Relaxed structures from a DFT study of the aqueous equilibrium [AuCl2(H2O)2]⁺ ⇌ [AuCl2(OH)(H2O)] + H⁺

They can include metastable forms and fragments. Learned potentials proposed many of the starting structures.

A dissolved species (1 Au, 2 Cl, 4 H and 2 O atoms, charge +1, singlet), relaxed in B3LYP-D4 in a continuum of water:
9
pbc="F F F"
Au 0.754 -0.012 -0.129
Cl 2.353 -1.104 1.055
Cl 2.355 1.046 -1.344
O -0.716 0.964 -1.255
O -0.787 -0.959 0.918
H -0.622 -1.906 1.095
H -0.776 1.918 -1.049
H -0.957 -0.541 1.786
H -1.604 0.593 -1.076

A dissolved species (1 Au, 2 Cl, 4 H and 2 O atoms, charge +1, singlet), relaxed in B3LYP-D4 in a continuum of water:
9
pbc="F F F"
Au 0.318 -0.693 0.098
Cl 0.235 -2.809 -0.718
Cl 2.155 -1.222 1.323
O -1.407 -0.222 -0.992
O 0.302 1.278 0.796
H -1.242 -0.171 -1.955
H -1.755 0.654 -0.732
H 1.017 1.825 0.414
H 0.376 1.36 1.767

A dissolved species (1 Au, 2 Cl, 4 H and 2 O atoms, charge +1, singlet), relaxed in B3LYP-D4 in a continuum of water:
9
pbc="F F F"
Au 0.724 0.011 -0.084
Cl 2.346 -1.244 0.886
Cl 2.296 1.292 -1.107
O -0.795 1.105 -1.017
O -0.801 -1.092 0.821
H -0.947 -1.958 0.39
H -0.564 2.041 -1.185
H -0.65 -1.276 1.769
H -1.609 1.121 -0.474

A dissolved species (1 Au, 2 Cl, 4 H and 2 O atoms, charge +1, singlet), relaxed in B3LYP-D4 in a continuum of water:
9
pbc="F F F"
Au -0.26 -0.56 0.344
Cl -1.188 -2.5 -0.381
Cl -0.705 -1.122 2.497
O 0.67 1.206 0.963
O 0.169 0.065 -1.602
H 0.542 1.411 1.911
H 0.981 -0.35 -1.955
H 0.334 1.98 0.467
H -0.542 -0.13 -2.244

A dissolved species with 12 outer waters (1 Au, 2 Cl, 28 H and 14 O atoms, charge +1, singlet), relaxed in B3LYP-D4 in a continuum of water:
45
pbc="F F F"
Au 1.418 -1.169 0.882
Cl 2.416 -2.778 -0.408
Cl 2.957 -1.464 2.548
O 0.498 0.28 2.004
O 0.005 -0.828 -0.559
H -0.505 0.08 1.987
H 0.409 -0.731 -1.507
H 0.671 1.166 1.514
H -0.726 -1.532 -0.486
O 1.82 -2.175 -4.546
H 2.143 -1.827 -5.393
H 1.101 -2.779 -4.791
O -3.22 1.876 1.144
H -2.59 1.931 0.383
H -4.098 1.776 0.745
O -1.24 1.784 -0.768
H -0.49 2.224 -0.303
H -1.009 0.84 -0.664
O 1.04 2.381 0.627
H 1.721 2.053 -0.016
H 1.421 3.167 1.09
O -1.04 -2.136 3.966
H -1.682 -2.418 4.635
H -1.5 -1.445 3.442
O -1.855 -2.453 0.092
H -1.446 -3.116 0.716
H -2.464 -2.935 -0.487
O -2.004 -0.383 2.021
H -2.127 -1.043 1.305
H -2.552 0.405 1.767
O 2.1 4.549 1.918
H 1.578 5.359 1.796
H 2.138 4.427 2.88
O -0.57 1.792 -3.462
H -0.895 1.881 -2.533
H -1.36 1.597 -3.989
O 2.769 1.257 -1.154
H 2.245 0.713 -1.786
H 3.267 1.877 -1.707
O -0.694 -3.979 1.958
H -0.767 -3.363 2.73
H 0.258 -4.084 1.806
O 1.068 -0.259 -2.765
H 0.477 0.416 -3.184
H 1.313 -0.932 -3.448

A dissolved species (1 Au, 2 Cl, 3 H and 2 O atoms, singlet), relaxed in B3LYP-D4 in a continuum of water:
8
pbc="F F F"
Au -0.136 -0.109 -0.335
Cl -2.004 0.851 0.653
Cl 1.735 -1.084 -1.318
O -1.027 -0.106 -2.074
O 0.844 -0.191 1.511
H -1.901 0.297 -1.928
H 1.815 -0.246 1.417
H 0.673 0.589 2.074

A dissolved species (1 Au, 2 Cl, 3 H and 2 O atoms, singlet), relaxed in B3LYP-D4 in a continuum of water:
8
pbc="F F F"
Au 0.148 0.132 0.326
Cl 0.387 -1.778 1.634
Cl -0.093 2.034 -0.981
O -0.096 -1.093 -1.352
O 0.446 1.229 1.915
H -0.473 -1.968 -1.133
H 0.366 2.154 1.623
H -0.684 -0.709 -2.031

A dissolved species (1 Au, 2 Cl, 3 H and 2 O atoms, singlet), relaxed in B3LYP-D4 in a continuum of water:
8
pbc="F F F"
Au -0.18 -0.489 -0.285
Cl 1.5 -1.824 -1.185
Cl -1.785 -2.061 -0.634
O -1.513 0.753 0.509
O 1.23 1.036 0.016
H -2.358 0.28 0.597
H 0.981 1.607 0.769
H 2.126 0.699 0.212

A dissolved species with 12 outer waters (1 Au, 2 Cl, 27 H and 14 O atoms, singlet), relaxed in B3LYP-D4 in a continuum of water:
44
pbc="F F F"
Au 0.186 0.138 -2.909
Cl -1.952 0.965 -3.311
Cl 2.349 -0.664 -2.608
O 0.028 -1.029 -4.495
O 0.437 1.254 -1.217
H -0.822 -0.815 -4.915
H 0.605 0.595 -0.421
H -0.348 1.851 -0.933
O -1.058 -0.468 2.583
H -1.325 -1.409 2.448
H -1.766 0.071 2.157
O -3.01 -0.992 -0.828
H -2.174 -1.518 -0.753
H -2.9 -0.486 -1.651
O -2.882 0.921 1.054
H -3.002 0.204 0.37
H -3.772 1.146 1.367
O -1.436 2.765 -0.318
H -1.028 3.368 0.322
H -2.011 2.159 0.22
O -1.607 -3.099 1.933
H -2.548 -3.326 1.902
H -1.334 -3.013 0.99
O -0.259 -3.436 -3.122
H -0.141 -2.638 -3.691
H 0.56 -3.944 -3.231
O 0.835 -0.417 0.619
H 1.701 -0.268 1.089
H 0.149 -0.384 1.336
O 2.995 0.101 2.137
H 2.415 0.236 2.921
H 3.296 1.001 1.867
O -0.697 -2.436 -0.593
H 0.017 -1.819 -0.33
H -0.458 -2.811 -1.476
O 3.86 2.573 1.247
H 3.422 2.752 0.378
H 3.589 3.307 1.819
O 1.092 0.262 4.175
H 0.276 0.049 3.665
H 0.931 1.14 4.552
O 2.646 2.995 -1.185
H 3.248 2.75 -1.905
H 1.893 2.369 -1.26
